Relaxed structures: AlRe on amorphous HfO2

The learned potential PET-MAD made the oxide and the electrode by melting and quenching. DFT then relaxed the atoms toward forces of 0.1 eV/Å.

A periodic stack of oxide and electrode (Al39Hf42O84Re38), relaxed in r2SCAN:
203
Lattice="10.5 0 0 0 10.5 0 0 0 25.8541" pbc="T T T"
O 0.043 9.767 0.029
O 8.761 2.676 0.192
Hf 4.081 5.615 0.312
Hf 5.402 0.019 0.368
O 7.36 9.651 0.829
O 1.261 1.982 1.004
Hf 7.105 6.628 1.014
O 0.406 7.559 1.263
O 0.579 4.41 1.613
O 3.499 4.083 1.733
O 5.689 5.502 1.722
O 9.324 0.695 1.814
O 3.263 6.712 1.849
O 4.882 9.197 1.785
O 2.12 9.878 1.802
O 5.971 1.062 2.116
Hf 0.177 9.49 2.099
O 8.857 6.264 2.254
Hf 1.959 3.143 2.533
Hf 0.441 6.075 2.73
O 6.829 7.604 2.757
Hf 6.881 9.592 2.892
Hf 3.35 8.598 2.963
O 9.022 8.848 3.183
Hf 4.27 5.303 3.329
Hf 9.189 1.843 3.482
O 1.365 7.794 3.577
Hf 4.999 1.648 3.732
O 5.531 3.588 3.702
O 2.987 1.845 3.818
O 0.132 0.27 3.91
O 2.227 4.933 3.869
O 0.458 2.779 4
Hf 8.327 6.986 4.14
O 4.458 7.197 4.108
O 7.857 0.553 4.206
O 5.293 10.144 4.237
O 8.281 3.398 4.388
O 9.915 5.514 4.396
O 2.571 9.729 4.684
O 7.363 8.712 5.03
O 6.849 5.975 5.142
Hf 9.265 9.744 5.159
Hf 1.494 1.185 5.26
O 9.912 7.891 5.417
Hf 6.584 3.978 5.505
O 4.45 4.87 5.47
O 5.812 1.774 5.64
Hf 1.46 8.33 5.609
Hf 9.935 3.923 5.758
O 9.776 1.766 6.001
Hf 5.082 6.859 6.108
O 2.852 7.015 6.087
Hf 6.278 10.176 6.104
O 1.683 3.033 6.3
Hf 2.461 5 6.268
O 0.587 10.092 6.295
O 5.21 8.691 6.788
O 0.472 5.326 6.897
O 8.306 10.161 6.879
O 8.319 3.947 6.969
Al 5.175 2.062 7.399
Al 9.035 1.257 7.642
Re 4.734 4.529 7.654
Al 2.613 2.716 8.026
Re 1.137 10.391 8.25
Al 7.265 3.643 8.497
Al 8.31 9.221 8.55
Al 0.658 6.085 8.553
Al 2.674 8.223 8.63
Re 3.629 0.344 8.736
Re 6.8 0.918 9.027
Re 5.715 9.023 9.031
Re 3.297 5.75 9.185
Al 5.984 6.019 9.416
Re 0.149 8.417 9.458
Al 4.992 3.082 9.848
Re 1.176 1.8 10.017
Re 9.522 0.446 10.096
Re 1.594 4.332 10.318
Al 8.211 7.224 10.258
Al 2.225 9.959 10.737
Al 4.143 7.929 10.825
Al 4.931 0.506 10.946
Re 7.33 2.198 11.061
Re 1.672 7.27 11.105
Re 7.002 9.38 11.083
Al 10.024 5.716 11.195
Re 7.548 4.769 11.256
Al 9.835 3.054 11.482
Al 3.037 2.506 11.633
Al 3.838 5.117 11.647
Re 9.991 8.972 11.892
Al 5.971 6.765 12.193
Re 1.029 1.033 12.505
Re 5.377 3.097 12.454
Re 8.884 0.726 12.646
Re 1.444 4.601 12.867
Re 8.405 7.041 12.983
Re 5.072 9.139 12.99
Re 1.954 9.172 13.184
Al 6.349 0.883 13.281
Re 3.704 0.713 13.435
Re 0.426 6.959 13.495
Al 3.302 7.094 13.462
Al 7.951 2.818 13.614
Re 7.538 9.157 13.785
Re 6.842 4.989 13.895
Al 9.579 4.861 13.998
Re 4.272 4.967 14.286
Re 10.494 2.453 14.36
Re 2.701 2.87 14.362
Re 10.024 9.643 14.552
Al 5.964 7.312 14.857
Re 5.582 2.673 15.071
Al 1.533 0.459 15.251
Re 8.243 0.883 15.347
Al 3.779 9.181 15.259
Al 1.581 5.224 15.47
Re 1.569 7.987 15.571
Re 9.672 6.871 15.791
Al 5.97 10.442 15.798
Re 8.143 4.06 15.936
Re 3.732 6.707 16.216
Re 7.956 8.736 16.244
Al 3.83 1.294 16.255
Al 5.892 4.988 16.53
Al 3.663 3.932 16.604
Al 9.704 2.208 16.942
Re 1.645 2.556 16.924
Al 6.922 2.188 17.218
Al 10.387 9.064 17.18
Al 10.343 4.727 17.379
Al 5.713 8.165 17.463
Al 7.908 6.4 17.579
Al 2.906 8.506 17.773
Al 1.876 0.289 17.934
Al 3.952 5.775 18.514
O 6.021 1.718 18.758
Hf 4.297 2.825 19.13
O 0.163 4.971 19.272
O 5.924 8.735 19.273
O 8.402 10.318 19.261
O 7.817 6.515 19.477
Hf 1.26 3.216 19.661
O 3.098 4.598 19.733
Hf 6.591 0.081 19.859
O 4.998 6.369 19.86
Hf 10.173 10.377 20.026
O 10.41 1.862 20.396
O 2.968 1.959 20.367
Hf 9.422 5.898 20.558
O 5.415 3.789 20.665
O 10.079 8.205 20.747
O 1.669 9.886 20.666
Hf 6.473 7.465 20.793
O 8.712 4.133 21.171
O 7.317 1.387 21.254
O 5.074 0.226 21.401
Hf 4.163 5.356 21.436
Hf 1.475 8.057 21.613
Hf 3.149 0.342 21.675
Hf 7.014 3.282 21.75
O 7.176 9.257 21.675
O 2.405 6.266 21.785
O 1.103 3.409 21.937
O 9.794 0.085 22.05
O 8.091 6.861 22.116
O 10.485 6.053 22.316
O 5.164 6.924 22.398
O 3.219 8.857 22.375
Hf 10.046 2.126 22.533
Hf 9.031 8.737 22.735
O 3.539 4.176 22.906
Hf 6.615 0.464 23.056
O 5.573 2.306 23.217
Hf 1.524 4.893 23.229
O 7.129 4.585 23.313
O 0.607 8.563 23.265
O 8.114 2.175 23.369
O 2.686 1.089 23.474
O 9.965 3.882 23.774
Hf 8.895 5.71 23.776
Hf 4.19 8.025 23.979
O 8.18 10.031 24.012
Hf 3.853 2.701 24.27
O 5.312 9.717 24.256
O 0.151 1.471 24.512
O 9.168 7.58 24.498
O 2.869 6.488 24.651
Hf 7.074 3.361 24.934
O 2.084 3.624 24.862
O 0.382 5.707 24.93
O 2.561 9.02 25.067
Hf 0.808 7.705 25.17
O 6.731 1.283 25.274
O 5.11 3.909 25.366
Hf 1.849 0.412 25.461
O 5.43 7.031 25.475
O 7.923 5.203 25.604
Hf 8.72 0.584 25.714
Hf 0.177 3.422 25.683
O 3.77 1.202 25.816

A periodic stack of oxide and electrode (Al39Hf42O84Re38), relaxed in r2SCAN:
203
Lattice="10.5 0 0 0 10.5 0 0 0 26.2478" pbc="T T T"
O 4.17 0.964 0.071
O 6.167 8.786 0.103
O 0.202 0.738 0.152
Hf 7.046 0.144 0.416
O 8.974 7.967 0.533
O 0.755 5.422 0.566
O 6.613 2.067 0.725
Hf 2.214 7.101 0.876
O 3.323 8.834 1.115
O 4.227 3.246 1.332
O 2.132 1.056 1.623
O 9.201 3.255 1.641
O 3.906 6.349 1.707
O 6.59 6.875 1.651
O 8.472 0.241 1.811
Hf 5.104 8.232 1.92
Hf 4.043 1.307 2.114
Hf 10.478 1.319 2.1
O 5.766 10.207 2.136
Hf 10.41 4.803 2.313
O 6.343 4.557 2.369
O 1.005 7.033 2.476
Hf 9.686 8.191 2.515
O 8.95 6.18 2.577
Hf 7.483 2.978 2.705
O 0.371 9.957 2.845
O 0.836 3.042 2.858
Hf 4.277 4.607 2.871
O 7.925 8.506 3.354
O 2.405 5.061 3.529
O 6.017 1.744 3.643
Hf 7.117 6.185 3.62
O 3.46 0.064 3.705
O 3.564 2.684 3.792
Hf 7.382 10.446 3.768
O 8.802 1.6 3.886
O 5.459 7.689 3.889
O 8.022 4.245 4.197
O 0.084 5.017 4.416
O 0.034 8.103 4.446
Hf 1.635 9.814 4.536
O 5.277 5.074 4.589
Hf 1.689 3.396 4.664
O 1.206 1.307 4.765
Hf 1.438 6.543 4.779
O 2.79 8.053 4.859
Hf 4.492 1.157 5.087
O 5.815 10.118 5.093
O 8.237 6.639 5.427
O 8.472 10.066 5.42
Hf 4.699 8.445 5.643
Hf 9.778 1.137 5.809
Hf 9.012 4.719 5.91
O 0.105 3.163 6.081
O 2.311 5.033 6.075
Hf 9.254 8.342 6.187
O 0.389 9.871 6.196
O 3.358 10.163 6.23
O 4.151 2.705 6.361
Hf 5.198 4.658 6.628
O 0.409 6.996 6.563
O 7.128 4.341 6.731
O 4.932 6.735 6.744
Al 0.287 2.672 7.937
Al 2.322 5.208 7.866
Al 2.91 10.081 8.031
Al 3.604 2.47 8.086
Al 6.29 9.383 8.117
Re 0.192 0.011 8.217
Al 0.601 7.52 8.269
Re 8.351 3.676 8.409
Al 4.788 6.793 8.611
Re 8.487 1.172 8.715
Al 8.443 6.431 8.655
Al 6.159 2.4 9.198
Re 8.744 8.928 9.171
Re 4.368 4.424 9.44
Re 10.387 4.938 9.421
Re 4.31 0.744 9.767
Re 1.943 3.641 9.886
Re 2.374 6.711 9.941
Re 1.661 1.191 9.95
Re 6.723 5.005 10.111
Re 6.773 7.633 10.179
Re 4.471 8.834 10.198
Re 1.694 9.043 10.165
Re 6.809 0.004 10.478
Al 9.878 2.524 10.453
Al 10.201 7.177 10.634
Re 9.917 0.089 11.045
Al 3.793 2.646 11.527
Al 4.403 6.2 11.527
Al 7.307 2.656 11.576
Re 9.462 4.653 11.802
Al 8.464 8.584 11.891
Re 1.497 5.602 11.989
Re 7.181 6.16 12.327
Al 4.765 0.391 12.387
Re 1.328 3.014 12.369
Re 3.153 8.471 12.36
Al 2.057 0.444 12.455
Re 5.849 8.499 12.54
Re 0.621 8.655 12.625
Re 5.447 4.156 12.815
Re 7.428 0.222 12.863
Re 9.385 2.337 13.136
Re 9.787 6.665 13.222
Re 3.105 4.559 13.667
Re 9.763 10.4 13.77
Re 6.62 2.27 14.143
Re 7.88 4.52 14.1
Re 3.488 1.911 14.194
Al 5.248 6.388 14.151
Al 2.018 6.922 14.25
Al 7.796 7.871 14.337
Al 0.084 4.399 14.439
Al 1.004 1.831 14.768
Al 3.993 8.499 14.837
Re 1.753 9.822 14.83
Al 5.285 0.206 14.982
Al 10.337 8.097 15.382
Al 4.998 3.849 15.467
Al 7.795 10.372 15.599
Re 9.114 2.057 15.816
Re 8.852 6.05 15.99
Re 6.158 8.397 16.109
Al 2.568 3.668 16.22
Re 3.711 6.111 16.184
Re 10.364 0.054 16.478
Al 6.67 2.114 16.681
Al 0.899 5.698 16.746
Al 6.363 5.866 16.657
Al 2.244 8.179 16.74
Al 2.898 0.888 16.756
Al 8.525 8.435 17.226
Al 8.612 4.038 17.469
Al 0.566 2.54 17.552
Al 5.548 10.327 17.593
Al 4.677 7.59 18.02
Al 10.101 0.531 18.898
O 7.658 3.797 19.027
O 6.322 10.405 19.231
Hf 6.88 1.883 19.691
O 4.538 7.79 19.856
O 8.884 1.373 20.018
O 4.808 2.387 19.986
Hf 2.959 1.496 20.121
O 0.813 0.287 20.257
O 1.983 6.067 20.397
O 9.742 4.762 20.541
O 5.303 4.986 20.466
Hf 7.379 5.159 20.55
Hf 10.307 2.82 20.602
O 7.09 7.167 20.633
Hf 5.36 9.505 20.726
O 1.748 3.021 20.842
O 3.628 10.277 20.77
Hf 3.812 6.25 21.017
O 9.681 7.922 21.236
Hf 0.365 6.207 21.443
O 6.309 0.839 21.544
O 7.162 3.334 21.52
Hf 0.107 9.732 21.814
Hf 5.043 3.284 21.873
O 1.489 8.26 21.991
O 3.52 1.968 22.227
Hf 7.941 7.783 22.283
O 3.459 4.571 22.363
O 0.263 1.759 22.48
O 8.287 5.713 22.486
O 6.047 8.812 22.549
O 8.628 9.883 22.488
O 3.733 7.155 22.911
O 0.94 5.014 22.954
O 5.808 5.101 22.957
Hf 2.053 3.024 23.113
Hf 7.294 0.878 23.267
O 8.504 2.429 23.837
O 5.951 2.6 23.754
Hf 7.441 4.228 23.79
O 0.491 9.867 23.848
Hf 1.986 8.06 23.893
O 10.469 7.235 24.013
Hf 4.235 5.497 24.184
O 7.816 7.896 24.409
Hf 5.271 8.838 24.422
Hf 10.292 1.481 24.505
O 1.942 1.416 24.55
O 3.368 9.379 24.569
O 6.089 0.174 24.667
O 3.496 3.682 24.737
O 0.398 3.37 24.761
Hf 0.168 5.314 24.902
O 8.583 0.117 25.1
O 2.43 6.39 25.092
O 5.343 6.937 25.104
Hf 9.609 8.802 25.099
O 8.634 5.303 25.2
O 6.125 4.608 25.464
Hf 5.046 2.775 25.728
Hf 2.254 0.102 26.04
Hf 7.188 6.668 26.024
O 1.149 8.62 25.971

A periodic stack of oxide and electrode (Al39Hf42O84Re38), relaxed in r2SCAN:
203
Lattice="10.5 0 0 0 10.5 0 0 0 26.7147" pbc="T T T"
Hf 4.07 3.586 0.027
Hf 0.693 4.623 0.18
O 0.986 0.597 0.318
Hf 2.813 10.177 0.267
O 5.579 0.609 0.356
O 4.534 5.716 0.665
O 9.88 6.328 0.687
Hf 6.137 9.109 0.704
O 7.222 5.061 0.955
O 1.908 6.255 1.018
O 9.901 3.522 1.315
O 2.286 3.698 1.274
O 7.632 2.063 1.369
O 7.32 7.583 1.391
Hf 0.521 7.99 1.422
Hf 9.814 1.131 1.489
O 4.659 2.926 1.783
O 2.292 8.962 1.838
O 9.75 9.512 1.927
O 3.529 0.625 2.068
Hf 5.869 6.262 2.165
Hf 8.127 3.851 2.335
O 4.947 8.151 2.261
Hf 5.729 1.3 2.439
O 6.862 10.087 2.397
O 0.919 1.479 2.7
Hf 2.734 2.468 2.927
Hf 2.55 5.891 2.951
O 0.713 7.094 3.208
O 4.456 5.371 3.364
O 9.098 1.052 3.485
O 7.049 5.246 3.503
O 6.761 2.72 3.6
Hf 3.663 9.309 3.553
Hf 8.326 9.452 3.714
O 1.706 4.388 3.907
O 4.912 0.43 4.082
O 9.198 3.798 4.065
O 2.986 7.395 4.164
O 7.883 7.696 4.328
O 4.077 3.007 4.392
Hf 0.474 0.672 4.549
O 1.97 9.667 4.621
O 2.085 1.815 4.832
Hf 5.606 4.245 4.802
O 10.048 9.331 4.859
Hf 8.075 2.119 5.147
Hf 1.003 7.839 5.138
O 7.48 0.111 5.207
Hf 0.224 4.176 5.323
O 4.685 8.884 5.404
O 10.128 6.153 5.47
O 5.9 6.199 5.597
Hf 7.949 6.163 5.596
O 10.035 2.071 5.739
O 7.405 4.087 5.971
Hf 5.599 0.097 6.059
O 6.097 2.161 6.079
Hf 3.23 2.678 6.28
Hf 4.315 7.145 6.347
O 2.282 6.673 6.364
O 4.311 4.456 6.543
O 1.461 3.421 6.82
O 3.903 0.929 6.869
Al 6.815 3.126 7.548
Re 9.718 6.008 7.761
Al 0.163 3.623 8.119
Al 2.022 6.468 8.134
Al 4.64 4.904 8.321
Al 2.945 9.243 8.393
Al 7.564 7.344 8.451
Al 0.053 8.445 8.513
Al 5.96 9.616 8.717
Al 10.363 0.672 8.845
Re 4.363 1.124 8.893
Re 4.519 7.336 9.112
Re 8.015 1.705 9.328
Re 8.471 4.582 9.366
Al 2.373 3.056 9.634
Re 5.672 3.127 9.845
Re 8.358 9.722 9.774
Re 2.124 0.473 10.044
Re 0.815 5.264 10.01
Re 6.357 5.698 10.335
Re 2.076 7.787 10.329
Re 10.204 2.748 10.505
Re 9.366 7.086 10.482
Re 3.551 4.981 10.756
Re 6.535 8.284 10.825
Re 4.183 9.681 10.85
Re 6.278 0.694 11.007
Al 0.093 9.516 10.978
Re 3.959 2.083 11.52
Re 7.651 3.301 11.604
Al 8.777 0.864 11.847
Re 9.611 4.989 11.886
Al 4.379 7.096 11.922
Re 1.62 3.809 12.224
Re 1.503 6.448 12.343
Al 1.366 1.253 12.39
Re 7.426 6.377 12.422
Al 8.597 8.786 12.471
Re 2.031 9.106 12.544
Re 5.436 4.276 12.554
Al 4.209 0.011 13.281
Re 6.377 1.83 13.301
Re 6.05 8.766 13.424
Al 9.618 2.721 13.451
Re 3.275 5.12 13.79
Re 3.653 2.482 13.915
Re 10.198 10.449 13.883
Re 7.841 4.548 14.213
Al 0.208 5.043 14.188
Al 0.356 7.887 14.203
Re 3.345 7.912 14.231
Al 5.565 6.384 14.308
Al 7.694 10.43 14.6
Al 8.002 7.515 14.725
Re 1.304 2.609 14.825
Al 2.067 10.477 14.944
Re 5.6 3.981 15.292
Al 7.731 2.335 15.704
Al 5.226 1.411 15.777
Al 1.96 6.099 15.825
Re 10.091 1.219 16.037
Al 5.123 8.492 16.057
Al 3.259 3.666 16.225
Re 9.769 6.45 16.193
Al 9.802 3.872 16.267
Al 10.216 9.148 16.355
Al 7.353 5.442 16.611
Re 2.333 8.487 16.631
Re 4.528 5.923 16.674
Al 3.572 0.076 17.316
Al 1.406 2.461 17.533
Al 8.318 7.727 17.773
Al 1.052 10.428 18.121
Al 0.765 6.84 18.168
Al 6.065 6.802 18.459
Al 2.98 4.704 18.59
Al 3.355 7.463 18.553
O 0.704 10.252 19.942
O 0.371 6.834 19.97
O 3.971 4.151 20.067
O 6.198 6.298 20.226
O 9.116 4.551 20.286
O 3.305 7.905 20.327
O 1.161 2.888 20.681
Hf 0.559 4.774 20.667
O 6.531 2.72 20.79
O 5.779 9.633 20.81
Hf 7.344 4.695 21.038
Hf 0.199 8.514 20.995
O 8.787 8.776 21.036
Hf 3.94 6.003 21.126
Hf 6.969 8.067 21.3
O 3.377 1.041 21.531
Hf 0.853 1.164 21.479
Hf 4.561 2.817 21.455
Hf 3.966 9.498 21.481
O 9.42 1.263 21.912
O 2.291 5.405 22.03
O 5.373 4.711 22.205
O 4.906 7.553 22.238
O 7.869 6.262 22.285
O 1.614 9.542 22.28
Hf 7.521 1.747 22.377
O 10.493 4.557 22.679
O 0.108 7.506 22.8
O 7.731 3.63 22.905
O 5.492 1.825 23.053
O 3.478 3.267 23.25
O 6.959 8.758 23.237
O 1.435 1.856 23.393
O 4.356 9.873 23.46
Hf 9.463 6.026 23.659
Hf 1.695 4.172 23.79
Hf 3.539 1.258 23.867
Hf 6.204 4.549 24.126
O 7.609 0.857 24.227
Hf 5.147 8.093 24.193
Hf 1.236 8.607 24.17
O 2.989 7.559 24.261
O 10.141 10.014 24.373
O 5.136 6.106 24.727
Hf 8.227 9.372 24.681
O 7.927 5.301 24.929
O 2.215 10.38 24.893
O 0.551 5.654 24.964
O 9.22 7.617 25.051
Hf 0.483 1.211 25.173
O 0.76 3.209 25.434
O 5.902 3.245 25.643
O 2.821 4.811 25.56
O 6.707 8.05 25.651
O 3.463 1.849 25.828
Hf 7.201 1.538 26.14
O 9.272 1.618 26.193
Hf 3.183 6.763 26.152
O 1.508 8.318 26.263
O 4.282 8.69 26.313
Hf 8.093 6.568 26.536
O 7.815 10.072 26.514

A periodic stack of oxide and electrode (Al39Hf42O84Re38), relaxed in r2SCAN:
203
Lattice="10.5 0 0 0 10.5 0 0 0 26.3678" pbc="T T T"
O 4.79 0.581 0.428
Hf 3.75 7.223 0.383
Hf 3.545 2.222 0.489
Hf 7.579 7.534 0.553
O 1.653 1.542 0.799
O 8.883 3.017 1.014
O 7.403 0.148 1.068
O 9.452 6.682 1.148
O 5.637 8 1.052
O 1.947 6.512 1.337
O 4.443 5.521 1.427
O 0.854 9.449 1.372
O 5.926 3.261 1.506
O 7.173 5.579 1.508
O 3.355 8.807 1.655
Hf 9.397 9.806 1.898
Hf 7.466 1.972 2.032
Hf 9.271 4.858 1.997
Hf 5.141 9.817 1.988
O 3.427 3.182 2.348
O 8.008 8.398 2.403
O 0.611 3.859 2.46
Hf 2.503 5.05 2.542
O 3.54 0.476 2.938
O 8.996 0.982 2.939
Hf 5.82 4.849 3.072
Hf 1.938 9.697 3.17
O 6.025 0.993 3.366
O 7.81 3.783 3.355
O 9.354 6.1 3.727
O 10.368 9.338 3.693
O 5.472 8.984 3.815
O 3.935 5.666 3.984
Hf 4.213 2.003 4.131
O 1.151 0.987 4.165
O 1.439 5.338 4.243
O 6.375 6.466 4.222
Hf 8.053 7.576 4.238
Hf 0.898 2.964 4.342
O 2.784 8.504 4.525
O 5.66 3.453 4.586
O 7.989 9.526 4.79
Hf 9.525 0.412 4.915
Hf 4.519 7.524 4.918
O 9.593 2.515 5.009
O 2.868 3.186 4.955
Hf 6.222 10.344 5.233
Hf 7.693 3.245 5.462
Hf 10.308 5.878 5.601
O 4.428 0.83 5.832
O 7.558 1.267 5.772
Hf 2.76 5.059 5.929
O 8.643 4.852 6.044
O 9.112 7.525 6
O 0.863 4.097 6.162
O 5.634 8.666 6.277
O 1.424 6.829 6.425
O 4.08 6.428 6.597
O 10.18 10.148 6.619
Hf 1.243 8.842 7.142
Al 3.412 0.453 7.437
Al 8.774 7.649 7.796
Al 0.955 3.928 7.982
Al 5.897 8.387 8.014
Re 8.754 4.811 8.14
Al 9.546 0.008 8.357
Al 3.524 6.389 8.412
Al 3.636 3.189 8.544
Re 1.404 1.472 8.637
Re 0.805 6.572 8.555
Re 9.489 2.661 9.048
Al 6.595 3.668 8.967
Re 6.897 6.265 9.143
Re 2.921 9.018 9.274
Al 7.387 1.159 9.353
Re 7.696 9.022 9.771
Re 10.495 8.654 9.896
Al 5.355 10.205 10.083
Re 4.883 7.645 10.214
Re 9.063 6.618 10.251
Re 3.059 0.932 10.359
Re 4.729 5.02 10.402
Re 5.178 2.225 10.562
Al 0.154 4.635 10.558
Al 0.266 1.085 10.846
Al 2.206 6.944 10.8
Al 2.619 3.379 10.982
Re 8.675 2.588 11.415
Re 7.343 0.471 11.839
Al 6.616 4.169 11.81
Al 3.529 9.402 12.039
Re 8.747 8.853 12.11
Re 0.976 9.428 12.079
Al 7.333 6.652 12.217
Re 5.966 8.752 12.248
Al 10.456 6.905 12.442
Re 4.638 6.433 12.502
Re 8.992 4.78 12.687
Re 2.089 5.1 12.699
Re 2.196 1.44 12.823
Al 0.322 3.084 13.007
Re 4.361 3.448 12.993
Re 5.053 0.826 13.094
Re 9.664 0.685 13.172
Re 2.282 7.638 13.503
Re 7.109 2.461 13.775
Re 7.365 9.863 14.23
Re 6.783 4.948 14.373
Al 10.135 8.796 14.432
Re 4.29 9.133 14.582
Al 1.793 10.096 14.568
Re 8.576 6.837 14.681
Al 6.139 7.495 14.723
Al 0.55 5.848 14.777
Re 3.859 5.898 14.83
Re 2.147 3.735 14.884
Re 9.348 3.742 15.146
Re 3.414 1.448 15.191
Re 0.493 1.773 15.41
Al 4.817 3.518 15.391
Al 8.494 1.166 15.591
Al 5.884 0.854 15.658
Re 1.944 7.9 16.003
Al 8.242 8.954 16.415
Re 6.867 3.261 16.767
Al 5.613 5.519 16.819
Al 8.382 5.363 16.9
Al 10.132 7.26 16.939
Al 4.388 7.698 16.885
Al 3.183 9.992 16.866
Al 2.616 5.647 17.03
Al 0.675 4.104 17.058
Al 0.499 9.79 17.31
Al 2.093 1.841 17.597
Al 4.7 2.187 17.575
Al 9.142 2.635 17.561
O 9.372 1.838 19.105
Al 6.516 4.227 19.163
O 0.497 9.655 19.326
Hf 0.504 1.047 19.974
O 8.022 4.08 20.197
O 6.033 5.739 20.171
O 5.81 2.847 20.329
O 2.097 6.682 20.277
O 4.401 8.533 20.302
Hf 7.74 2.008 20.372
Hf 0.421 7.874 20.426
Hf 4.153 6.594 20.502
O 3.263 4.524 20.578
O 8.863 8.12 20.731
O 6.6 0.124 20.783
O 10.172 5.923 20.807
O 3.386 1.134 21.047
O 9.105 0.567 21.129
Hf 8.091 5.996 21.055
Hf 1.282 4.784 21.212
O 0.213 3.001 21.403
Hf 4.165 3.009 21.397
Hf 4.696 10.093 21.387
O 0.938 0.612 21.919
Hf 7.879 9.443 21.887
O 1.003 8.262 22.22
O 7.172 7.394 22.397
O 7.792 2.277 22.466
O 4.227 6.954 22.59
O 8.246 5.023 22.726
Hf 9.864 1.679 22.825
O 2.616 3.059 22.924
O 1.931 5.58 22.916
O 3.312 9.637 22.949
O 5.014 4.055 22.952
O 5.896 9.401 22.982
Hf 2.474 1.04 23.108
O 4.767 1.334 23.139
Hf 2.398 7.708 23.49
O 8.824 10.305 23.529
Hf 6.303 2.683 23.743
Hf 5.872 7.372 23.918
O 0.761 1.17 24.348
Hf 3.211 4.566 24.307
O 9.797 3.149 24.364
Hf 8.901 5.019 24.516
O 10.054 6.615 24.466
Hf 4.926 10.309 24.695
O 6.609 1.024 24.892
O 4.205 8.366 25.001
O 3.051 0.636 25.119
O 7.285 3.733 25.133
O 4.823 5.864 25.122
O 1.406 8.611 25.148
O 2.392 6.341 25.229
O 7.296 6.255 25.3
O 6.776 8.822 25.254
Hf 8.149 10.336 25.415
O 4.675 3.267 25.456
O 2.188 3.543 25.763
Hf 1.232 10.431 25.957
Hf 0.444 6.964 26.144
Hf 0.184 2.807 26.192
Hf 5.997 4.683 26.312
O 9.152 8.763 26.337
O 9.812 0.722 26.363
O 10.299 4.801 26.352
